Relaxed crystal structures

Lu4In2O9 (P-3c1), relaxed in r2SCAN+rVV10:
{"group": "P-3c1", "cell": {"a": 5.57, "c": 14.776}, "sites": [["Lu", "4d", "1/3", "2/3", 0.026], ["Lu", "4d", "1/3", "2/3", 0.3102], ["In", "4c", 0, 0, 0.1441], ["O", "6f", 0.2938, 0, 0.25], ["O", "12g", 0.0405, 0.3676, 0.917]]}

Y3InO6 (R-3), relaxed in HSEsol:
{"group": "R-3", "cell": {"a": 9.428, "c": 10.968}, "sites": [["Y", "18f", 0.0408, 0.2666, 0.2065], ["In", "3a", 0, 0, 0], ["In", "3b", 0, 0, 0.5], ["O", "18f", 0.0271, 0.2139, 0.403], ["O", "18f", 0.0281, 0.1872, 0.8752]]}

Y3InO6 (Ia-3), relaxed in HSEsol:
{"group": "Ia-3", "cell": {"a": 10.408}, "sites": [["In", "8b", 0.25, 0.25, 0.25], ["Y", "24d", 0.9655, 0, 0.25], ["O", "48e", 0.3884, 0.155, 0.3791]]}

Sc4In2O9 (P-1), relaxed in r2SCAN+rVV10:
{"group": "P-1", "cell": {"a": 17.085, "b": 5.698, "c": 5.692, "alpha": 56.34, "beta": 56.36, "gamma": 56.32}, "sites": [["In", "2i", 0.3799, 0.1419, 0.144], ["In", "2i", 0.7872, 0.3558, 0.3555], ["Sc", "2i", 0.0489, 0.1438, 0.1448], ["Sc", "2i", 0.7147, 0.1451, 0.1424], ["Sc", "2i", 0.1165, 0.3582, 0.3614], ["Sc", "2i", 0.4527, 0.3547, 0.3526], ["O", "2i", 0.1833, 0.9647, 0.2389], ["O", "2i", 0.5153, 0.9492, 0.2582], ["O", "2i", 0.8498, 0.9401, 0.251], ["O", "2i", 0.0785, 0.5526, 0.9615], ["O", "2i", 0.4162, 0.5568, 0.9533], ["O", "2i", 0.7555, 0.538, 0.9374], ["O", "2i", 0.3189, 0.2397, 0.5589], ["O", "2i", 0.6485, 0.264, 0.5372], ["O", "2i", 0.9841, 0.2468, 0.5501]]}
